Relaxed crystal structures

CaCrF6 (R-3), relaxed in r2SCANh:
{"group": "R-3", "cell": {"a": 5.28, "c": 14.21}, "sites": [["Ca", "3a", 0, 0, 0], ["Cr", "3b", 0, 0, 0.5], ["F", "18f", -0.0226, 0.2681, 0.4257]]}

K2CrOF5 (Cmcm), relaxed in r2SCAN+U:
{"group": "Cmcm", "cell": {"a": 8.482, "b": 7.763, "c": 8.202}, "sites": [["K", "8e", 0.217, 0, 0], ["Cr", "4c", 0, 0.2928, 0.25], ["O", "4c", 0, 0.4945, 0.25], ["F", "4c", 0, 0.0427, 0.25], ["F", "8f", 0, 0.2665, 0.0269], ["F", "8g", 0.2161, 0.265, 0.25]]}
